Relaxed structures: Pm-3m SrTiO3(110) on Cmc21 BaZnF4(110)

2 cells of SrTiO3(110) on 1 of BaZnF4(110), with [1-10] along [001]; the film is strained by +4.5% and −4.3% in the plane and +0.2% along its normal. The learned potential PET-MAD placed the film on the substrate, for up to three pairs of terminations. DFT then relaxed up to 6 Å on each side of the interface, with the rest of the substrate held and the rest of the film rigid, and the same atoms of each slab alone.

The interface (10 Ba, 40 F, 42 O, 14 Sr, 14 Ti and 10 Zn atoms), relaxed in r2SCAN+rVV10:
130
Lattice="5.7647 0 0 0 7.4665 0 0 0 53.76" pbc="T T F"
F 2.773 2.723 6.95
Zn 2.816 1.023 7.671
F 1.517 7.115 7.83
F 4.244 7.26 7.78
Ba 2.987 4.802 8.535
F 5.356 3.62 9.043
F 2.653 1.682 9.567
Ba 5.761 0.742 9.755
F 1.37 5.626 10.414
F 4.383 6.074 10.391
Zn 5.554 4.506 10.838
F 3.632 3.753 11.159
F 0.818 2.929 11.41
Zn 2.676 2.103 11.633
F 4.244 0.969 11.904
F 1.477 0.549 12.005
Ba 2.863 5.901 12.647
F 5.519 4.965 12.947
F 2.636 2.837 13.572
Ba 5.754 1.911 13.845
F 4.358 7.247 14.471
F 1.354 6.859 14.585
Zn 5.557 5.725 14.919
F 3.696 4.879 15.168
F 0.813 4.112 15.393
Zn 2.674 3.266 15.642
F 4.236 2.132 15.975
F 1.475 1.744 16.09
Ba 2.872 7.08 16.716
F 5.519 6.153 16.988
F 2.636 4.026 17.614
Ba 5.754 3.099 17.886
F 4.358 0.969 18.513
F 1.354 0.581 18.627
Zn 5.557 6.913 18.961
F 3.696 6.067 19.209
F 0.813 5.3 19.435
Zn 2.674 4.454 19.684
F 4.236 3.32 20.017
F 1.475 2.932 20.131
Ba 2.872 0.802 20.758
F 5.519 7.342 21.03
F 2.636 5.214 21.656
Ba 0.043 4.23 21.94
F 1.337 1.778 22.673
F 4.332 2.162 22.656
Zn 5.539 0.627 22.985
F 3.662 7.315 23.317
F 0.86 6.487 23.399
Zn 2.635 5.636 23.765
F 4.337 4.817 23.874
F 1.528 4.092 24.34
Ba 2.735 1.778 24.878
F 0.045 0.886 25.086
F 4.726 3.173 25.677
F 2.663 6.365 25.788
Ba 5.601 5.707 25.891
Zn 5.61 2.088 26.901
F 1.18 3.796 27.402
F 1.497 0.977 27.486
O 4.441 0.768 27.746
O 4.217 4.304 28.006
Sr 2.794 6.277 28.542
O 0.313 6.167 28.664
Sr 2.782 2.488 29.026
Ti 5.66 0.502 29.145
Ti 5.605 4.327 29.106
O 0.111 2.423 29.303
O 1.762 4.461 30.296
O 4.445 0.294 30.438
O 1.611 0.437 30.359
O 4.612 4.484 30.623
O 3.094 2.427 31.624
Ti 2.852 0.546 31.793
Ti 2.887 4.346 31.762
Sr 5.719 2.458 31.899
Sr 0.044 6.174 31.949
O 2.989 6.179 32.062
O 1.512 4.227 33.137
O 4.455 0.617 33.213
O 1.537 0.654 33.17
O 4.426 4.263 33.28
Ti 0.076 0.574 34.6
O 0.076 2.441 34.6
Sr 2.959 2.441 34.6
Ti 0.076 4.307 34.6
O 0.076 6.174 34.6
Sr 2.959 6.174 34.6
O 1.518 0.574 35.983
O 4.4 0.574 35.983
O 1.518 4.307 35.983
O 4.4 4.307 35.983
Ti 2.959 0.574 37.366
Sr 0.076 2.441 37.366
O 2.959 2.441 37.366
Ti 2.959 4.307 37.366
Sr 0.076 6.174 37.366
O 2.959 6.174 37.366
O 1.518 0.574 38.749
O 4.4 0.574 38.749
O 1.518 4.307 38.749
O 4.4 4.307 38.749
Ti 0.076 0.574 40.132
O 0.076 2.441 40.132
Sr 2.959 2.441 40.132
Ti 0.076 4.307 40.132
O 0.076 6.174 40.132
Sr 2.959 6.174 40.132
O 1.518 0.574 41.515
O 4.4 0.574 41.515
O 1.518 4.307 41.515
O 4.4 4.307 41.515
Ti 2.819 0.575 42.906
O 3.035 2.442 42.924
Sr 5.706 2.441 42.893
Ti 2.819 4.309 42.906
O 3.035 6.175 42.924
Sr 5.706 6.174 42.893
O 4.49 0.574 44.238
O 4.49 4.307 44.238
O 1.608 0.576 44.322
O 1.608 4.309 44.322
Sr 2.701 2.442 45.645
Sr 2.701 6.175 45.645
Ti 5.376 0.576 45.817
Ti 5.376 4.309 45.817
O 0.208 2.443 45.989
O 0.208 6.176 45.989
O 3.942 0.574 46.789
O 3.942 4.308 46.789

The strained slab of Pm-3m SrTiO3(110) alone (42 O, 14 Sr and 14 Ti atoms), relaxed in r2SCAN+rVV10:
70
Lattice="5.7647 0 0 0 7.4665 0 0 0 32" pbc="T T F"
O 4.023 0.569 6.591
O 4.023 4.302 6.592
O 0.276 2.435 7.397
O 0.276 6.169 7.398
Ti 5.456 0.569 7.565
Ti 5.456 4.302 7.565
Sr 2.777 2.435 7.705
Sr 2.777 6.169 7.705
O 1.686 0.569 9.023
O 1.686 4.302 9.023
O 4.567 0.569 9.144
O 4.567 4.301 9.144
O 3.105 2.435 10.442
O 3.106 6.168 10.441
Ti 2.877 0.568 10.452
Sr 0.007 2.435 10.476
Ti 2.877 4.302 10.452
Sr 0.006 6.168 10.475
O 1.563 0.568 11.817
O 1.563 4.302 11.817
O 4.467 0.568 11.875
O 4.467 4.301 11.875
Ti 0.092 0.568 13.23
O 0.092 2.435 13.23
Sr 2.974 2.435 13.23
Ti 0.092 4.301 13.23
O 0.092 6.168 13.23
Sr 2.974 6.168 13.23
O 1.533 0.568 14.613
O 4.415 0.568 14.613
O 1.533 4.301 14.613
O 4.415 4.301 14.613
Ti 2.974 0.568 15.996
Sr 0.092 2.435 15.996
O 2.974 2.435 15.996
Ti 2.974 4.301 15.996
Sr 0.092 6.168 15.996
O 2.974 6.168 15.996
O 1.533 0.568 17.379
O 4.415 0.568 17.379
O 1.533 4.301 17.379
O 4.415 4.301 17.379
Ti 0.092 0.568 18.762
O 0.092 2.435 18.762
Sr 2.974 2.435 18.762
Ti 0.092 4.301 18.762
O 0.092 6.168 18.762
Sr 2.974 6.168 18.762
O 1.533 0.568 20.145
O 4.415 0.568 20.145
O 1.533 4.301 20.145
O 4.415 4.301 20.145
Ti 2.834 0.569 21.536
Sr 5.721 2.435 21.523
Ti 2.834 4.303 21.536
Sr 5.721 6.168 21.523
O 3.05 2.436 21.554
O 3.05 6.169 21.554
O 4.506 0.568 22.868
O 4.506 4.301 22.868
O 1.624 0.57 22.952
O 1.624 4.303 22.952
Sr 2.716 2.436 24.276
Sr 2.716 6.169 24.276
Ti 5.391 0.57 24.447
Ti 5.391 4.303 24.447
O 0.224 2.437 24.618
O 0.224 6.17 24.618
O 3.957 0.568 25.419
O 3.957 4.302 25.419

The interface (10 Ba, 40 F, 42 O, 14 Sr, 14 Ti and 10 Zn atoms), relaxed in r2SCAN+rVV10:
130
Lattice="5.7647 0 0 0 7.4665 0 0 0 53.76" pbc="T T F"
F 2.634 0.116 6.971
Ba 0.085 6.824 7.223
F 4.396 4.8 7.634
F 1.274 4.52 7.745
Zn 5.57 3.393 8.289
F 0.803 1.719 8.415
F 3.878 2.395 8.52
Zn 2.718 0.856 8.798
F 4.282 7.144 9.235
F 1.469 6.858 9.408
Ba 2.869 4.675 9.868
F 5.593 3.765 10.261
F 2.584 1.666 10.819
Ba 5.748 0.733 11.137
F 4.364 6.037 11.746
F 1.377 5.623 11.863
Zn 5.557 4.536 12.209
F 3.696 3.69 12.458
F 0.813 2.923 12.683
Zn 2.674 2.077 12.932
F 4.236 0.943 13.265
F 1.475 0.555 13.379
Ba 2.872 5.891 14.006
F 5.519 4.965 14.278
F 2.636 2.837 14.904
Ba 5.754 1.911 15.176
F 4.358 7.247 15.803
F 1.354 6.859 15.917
Zn 5.557 5.725 16.25
F 3.696 4.879 16.499
F 0.813 4.112 16.725
Zn 2.674 3.266 16.974
F 4.236 2.132 17.307
F 1.475 1.744 17.421
Ba 2.872 7.08 18.048
F 5.519 6.153 18.32
F 2.636 4.026 18.946
Ba 5.754 3.099 19.218
F 4.358 0.969 19.845
F 1.354 0.581 19.959
Zn 5.557 6.913 20.292
F 3.696 6.067 20.541
F 0.813 5.3 20.767
Zn 2.674 4.454 21.015
F 4.251 3.347 21.343
F 1.493 2.917 21.479
Ba 2.854 0.712 22.134
F 5.537 7.156 22.608
F 2.559 5.389 22.818
Ba 5.744 4.43 23.248
F 4.536 2.091 23.756
F 1.343 1.753 23.997
Zn 5.587 0.554 24.44
F 3.697 0.024 25.059
F 1.396 4.574 25.346
F 4.197 4.895 25.448
Ba 3.018 2.639 25.758
Zn 2.614 6.023 25.943
F 0.896 7.299 25.876
F 5.103 2.082 27.527
O 2.241 5.648 27.813
O 2.217 2.01 28
Sr 0.731 0.154 28.611
O 4.008 0.04 28.832
Sr 0.756 3.772 28.999
Ti 3.651 1.926 29.076
O 3.997 3.863 29.105
Ti 3.552 5.701 29.116
O 5.48 1.844 30.326
O 5.445 5.786 30.276
O 2.493 5.769 30.526
O 2.607 1.877 30.58
O 1.034 3.821 31.689
Ti 0.872 1.926 31.782
Ti 0.817 5.704 31.764
Sr 3.753 0.091 31.899
Sr 3.706 3.807 31.882
O 1.046 0.078 31.966
O 5.267 1.985 33.141
O 5.255 5.648 33.127
O 2.417 5.643 33.236
O 2.406 1.99 33.257
Sr 0.936 0.084 34.584
O 3.818 0.084 34.584
Ti 3.818 1.95 34.584
Sr 0.936 3.817 34.584
O 3.818 3.817 34.584
Ti 3.818 5.684 34.584
O 2.377 1.95 35.967
O 5.259 1.95 35.967
O 2.377 5.684 35.967
O 5.259 5.684 35.967
O 0.936 0.084 37.35
Sr 3.818 0.084 37.35
Ti 0.936 1.95 37.35
O 0.936 3.817 37.35
Sr 3.818 3.817 37.35
Ti 0.936 5.684 37.35
O 2.377 1.95 38.733
O 5.259 1.95 38.733
O 2.377 5.684 38.733
O 5.259 5.684 38.733
Sr 0.936 0.084 40.116
O 3.818 0.084 40.116
Ti 3.818 1.95 40.116
Sr 0.936 3.817 40.116
O 3.818 3.817 40.116
Ti 3.818 5.684 40.116
O 2.377 1.95 41.499
O 5.259 1.95 41.499
O 2.377 5.684 41.499
O 5.259 5.684 41.499
O 1.012 0.085 42.908
Sr 3.683 0.083 42.877
Ti 0.796 1.951 42.89
O 1.012 3.818 42.908
Sr 3.683 3.817 42.877
Ti 0.796 5.685 42.89
O 2.467 1.95 44.222
O 2.467 5.683 44.222
O 5.35 1.952 44.305
O 5.35 5.685 44.305
Sr 0.677 0.085 45.629
Sr 0.677 3.818 45.629
Ti 3.353 1.952 45.801
Ti 3.353 5.685 45.801
O 3.95 0.086 45.972
O 3.95 3.819 45.972
O 1.919 1.95 46.773
O 1.919 5.684 46.773
